Relaxed surfaces of Cr3B2 (P4/mbm)

Miller indices refer to the conventional cell with roughly a = 5.6 Å, c = 2.9 Å. A slab's termination, or an adsorbate's site, needn't be the most stable one. Unless it was free, the lattice is the bulk crystal's, which may come from another functional.

A (201) slab with O added as an adsorbate (B40Cr60O, net moment 0.2 μB), relaxed in r2SCAN with the first 52 atoms held:
101
Lattice="9.7403 0 0 3.3906 9.1339 0 0 0 23.1919" pbc="T T F"
B 4.798 2.619 5.879
B 8.97 3.665 5.905
B 11.364 7.186 5.879
B 5.795 8.232 5.905
Cr 6.816 3.438 6.14
Cr 3.641 8.005 6.14
Cr 3.951 0.643 6.151
Cr 6.301 1.035 6.234
Cr 10.516 5.21 6.151
Cr 3.126 5.602 6.234
Cr 1.415 1.015 6.259
Cr 7.981 5.582 6.259
B 10.384 3.083 6.635
B 4.79 4.156 6.609
B 7.21 7.65 6.635
B 11.355 8.723 6.609
Cr 8.796 1.641 6.705
Cr 2.851 3.091 6.695
Cr 5.621 6.208 6.705
Cr 9.416 7.658 6.695
B 3.061 1.364 7.929
B 7.218 2.398 7.935
B 9.626 5.931 7.929
B 4.044 6.965 7.935
Cr 5.058 2.339 8.1
Cr 8.806 3.943 8.097
Cr 11.624 6.906 8.1
Cr 5.632 8.51 8.097
Cr 6.346 4.426 8.302
Cr 11.229 4.427 8.299
Cr 8.054 8.994 8.299
Cr 12.912 8.993 8.302
Cr 7.098 0.369 8.637
Cr 1.085 1.983 8.619
Cr 3.923 4.936 8.637
Cr 7.651 6.55 8.619
B 8.667 1.883 8.812
B 3.077 2.92 8.812
B 5.493 6.45 8.812
B 9.642 7.487 8.812
B 1.367 0.187 9.891
B 5.52 1.222 9.896
B 7.932 4.754 9.891
B 2.345 5.789 9.896
Cr 3.352 1.127 10.067
Cr 7.099 2.746 10.071
Cr 9.917 5.694 10.067
Cr 3.924 7.313 10.071
Cr 4.654 3.241 10.346
Cr 9.525 3.241 10.346
Cr 6.35 7.808 10.346
Cr 11.22 7.808 10.346
Cr 9.131 0.791 10.628
Cr 2.212 3.738 10.625
Cr 5.954 5.356 10.63
Cr 8.779 8.305 10.619
B 6.965 0.694 10.795
B 1.373 1.729 10.795
B 3.787 5.26 10.805
B 7.943 6.296 10.798
B 3.818 0.03 11.874
B 6.237 3.568 11.88
B 10.386 4.595 11.878
B 3.059 8.131 11.882
Cr 5.381 1.556 12.058
Cr 8.228 4.496 12.07
Cr 11.933 6.125 12.054
Cr 5.05 9.064 12.069
Cr 2.956 2.054 12.368
Cr 7.82 2.056 12.391
Cr 4.647 6.622 12.402
Cr 9.532 6.625 12.383
Cr 10.259 2.537 12.598
Cr 4.248 4.139 12.628
Cr 7.08 7.105 12.593
Cr 10.817 8.722 12.596
B 9.427 0.554 12.765
B 2.092 4.082 12.78
B 6.251 5.121 12.765
B 8.661 8.656 12.75
Cr 3.69 0.275 13.979
B 4.519 2.3 13.985
Cr 6.462 3.403 14.003
B 8.661 3.4 14.046
Cr 10.244 4.852 13.974
Cr 3.292 7.955 13.998
B 11.086 6.9 14.071
B 5.498 7.983 14.054
Cr 1.338 0.915 14.429
Cr 7.913 5.479 14.436
Cr 6.184 0.891 14.464
Cr 8.545 1.273 14.544
Cr 2.992 5.464 14.504
Cr 5.4 5.885 14.547
Cr 2.476 3.025 14.598
Cr 9.069 7.632 14.551
B 10.067 2.826 14.787
B 6.923 7.407 14.781
B 11.082 8.431 14.817
B 4.582 3.757 14.986
O 3.583 4.1 15.866

A (201) slab with O added as an adsorbate (B40Cr60O, net moment 0.1 μB), relaxed in r2SCAN with the first 52 atoms held:
101
Lattice="9.7403 0 0 3.3906 9.1339 0 0 0 23.1919" pbc="T T F"
B 4.798 2.619 5.879
B 8.97 3.665 5.905
B 11.364 7.186 5.879
B 5.795 8.232 5.905
Cr 6.816 3.438 6.14
Cr 3.641 8.005 6.14
Cr 3.951 0.643 6.151
Cr 6.301 1.035 6.234
Cr 10.516 5.21 6.151
Cr 3.126 5.602 6.234
Cr 1.415 1.015 6.259
Cr 7.981 5.582 6.259
B 10.384 3.083 6.635
B 4.79 4.156 6.609
B 7.21 7.65 6.635
B 11.355 8.723 6.609
Cr 8.796 1.641 6.705
Cr 2.851 3.091 6.695
Cr 5.621 6.208 6.705
Cr 9.416 7.658 6.695
B 3.061 1.364 7.929
B 7.218 2.398 7.935
B 9.626 5.931 7.929
B 4.044 6.965 7.935
Cr 5.058 2.339 8.1
Cr 8.806 3.943 8.097
Cr 11.624 6.906 8.1
Cr 5.632 8.51 8.097
Cr 6.346 4.426 8.302
Cr 11.229 4.427 8.299
Cr 8.054 8.994 8.299
Cr 12.912 8.993 8.302
Cr 7.098 0.369 8.637
Cr 1.085 1.983 8.619
Cr 3.923 4.936 8.637
Cr 7.651 6.55 8.619
B 8.667 1.883 8.812
B 3.077 2.92 8.812
B 5.493 6.45 8.812
B 9.642 7.487 8.812
B 1.367 0.187 9.891
B 5.52 1.222 9.896
B 7.932 4.754 9.891
B 2.345 5.789 9.896
Cr 3.352 1.127 10.067
Cr 7.099 2.746 10.071
Cr 9.917 5.694 10.067
Cr 3.924 7.313 10.071
Cr 4.654 3.241 10.346
Cr 9.525 3.241 10.346
Cr 6.35 7.808 10.346
Cr 11.22 7.808 10.346
Cr 9.133 0.791 10.626
Cr 2.215 3.738 10.624
Cr 5.953 5.357 10.628
Cr 8.774 8.303 10.621
B 6.964 0.694 10.793
B 1.377 1.73 10.799
B 3.787 5.261 10.801
B 7.939 6.296 10.802
B 3.815 0.027 11.881
B 6.237 3.568 11.869
B 10.389 4.597 11.879
B 3.06 8.131 11.879
Cr 11.932 6.126 12.04
Cr 5.377 1.549 12.057
Cr 8.23 4.505 12.069
Cr 5.051 9.063 12.073
Cr 2.964 2.057 12.382
Cr 7.834 2.056 12.381
Cr 4.644 6.617 12.404
Cr 9.526 6.624 12.386
Cr 10.266 2.545 12.604
Cr 4.261 4.14 12.611
Cr 7.056 7.096 12.604
Cr 10.813 8.73 12.595
B 9.43 0.556 12.761
B 2.106 4.092 12.773
B 6.248 5.112 12.783
B 8.654 8.648 12.753
Cr 3.689 0.259 13.994
B 4.526 2.299 14.021
Cr 6.511 3.354 13.956
B 8.678 3.401 14.047
Cr 10.25 4.855 13.98
Cr 3.283 7.962 13.99
B 11.071 6.913 14.061
B 5.486 7.963 14.067
Cr 1.344 0.915 14.44
Cr 2.962 5.518 14.445
Cr 7.901 5.463 14.434
Cr 6.192 0.884 14.459
Cr 8.551 1.273 14.546
Cr 2.505 3.043 14.609
Cr 5.364 5.85 14.602
Cr 9.056 7.623 14.556
B 10.076 2.822 14.794
B 6.898 7.369 14.804
B 11.078 8.435 14.821
B 4.681 3.738 14.914
O 4.016 4.555 15.788

A (201) slab with O added as an adsorbate (B40Cr60O, net moment 0.1 μB), relaxed in r2SCAN with the first 52 atoms held:
101
Lattice="9.7403 0 0 3.3906 9.1339 0 0 0 23.1919" pbc="T T F"
B 4.798 2.619 5.879
B 8.97 3.665 5.905
B 11.364 7.186 5.879
B 5.795 8.232 5.905
Cr 6.816 3.438 6.14
Cr 3.641 8.005 6.14
Cr 3.951 0.643 6.151
Cr 6.301 1.035 6.234
Cr 10.516 5.21 6.151
Cr 3.126 5.602 6.234
Cr 1.415 1.015 6.259
Cr 7.981 5.582 6.259
B 10.384 3.083 6.635
B 4.79 4.156 6.609
B 7.21 7.65 6.635
B 11.355 8.723 6.609
Cr 8.796 1.641 6.705
Cr 2.851 3.091 6.695
Cr 5.621 6.208 6.705
Cr 9.416 7.658 6.695
B 3.061 1.364 7.929
B 7.218 2.398 7.935
B 9.626 5.931 7.929
B 4.044 6.965 7.935
Cr 5.058 2.339 8.1
Cr 8.806 3.943 8.097
Cr 11.624 6.906 8.1
Cr 5.632 8.51 8.097
Cr 6.346 4.426 8.302
Cr 11.229 4.427 8.299
Cr 8.054 8.994 8.299
Cr 12.912 8.993 8.302
Cr 7.098 0.369 8.637
Cr 1.085 1.983 8.619
Cr 3.923 4.936 8.637
Cr 7.651 6.55 8.619
B 8.667 1.883 8.812
B 3.077 2.92 8.812
B 5.493 6.45 8.812
B 9.642 7.487 8.812
B 1.367 0.187 9.891
B 5.52 1.222 9.896
B 7.932 4.754 9.891
B 2.345 5.789 9.896
Cr 3.352 1.127 10.067
Cr 7.099 2.746 10.071
Cr 9.917 5.694 10.067
Cr 3.924 7.313 10.071
Cr 4.654 3.241 10.346
Cr 9.525 3.241 10.346
Cr 6.35 7.808 10.346
Cr 11.22 7.808 10.346
Cr 9.131 0.787 10.625
Cr 2.209 3.734 10.617
Cr 5.958 5.36 10.628
Cr 8.777 8.299 10.625
B 6.962 0.691 10.795
B 1.376 1.726 10.799
B 3.788 5.261 10.795
B 7.942 6.297 10.811
B 3.818 0.025 11.873
B 6.233 3.567 11.881
B 10.381 4.6 11.872
B 3.054 8.126 11.883
Cr 5.39 1.549 12.05
Cr 8.222 4.495 12.064
Cr 11.948 6.111 12.051
Cr 5.047 9.059 12.077
Cr 2.968 2.059 12.376
Cr 7.817 2.052 12.388
Cr 4.648 6.621 12.395
Cr 9.523 6.623 12.407
Cr 10.247 2.536 12.592
Cr 4.254 4.145 12.585
Cr 7.087 7.109 12.63
Cr 10.806 8.71 12.596
B 2.095 4.083 12.748
B 9.42 0.547 12.763
B 6.259 5.127 12.775
B 8.65 8.659 12.774
Cr 3.665 0.344 13.948
Cr 6.464 3.397 13.994
B 8.674 3.387 14.021
Cr 10.257 4.837 13.972
Cr 3.275 7.958 14.004
B 4.521 2.334 14.081
B 11.088 6.893 14.097
B 5.474 7.977 14.072
Cr 1.326 0.911 14.426
Cr 6.179 0.884 14.45
Cr 3.003 5.446 14.434
Cr 8.535 1.276 14.538
Cr 2.491 3.046 14.54
Cr 7.914 5.396 14.49
Cr 5.299 5.848 14.539
Cr 9.094 7.64 14.591
B 10.079 2.819 14.786
B 4.497 3.864 14.804
B 11.074 8.442 14.811
B 6.874 7.535 14.87
O 7.664 6.845 15.77
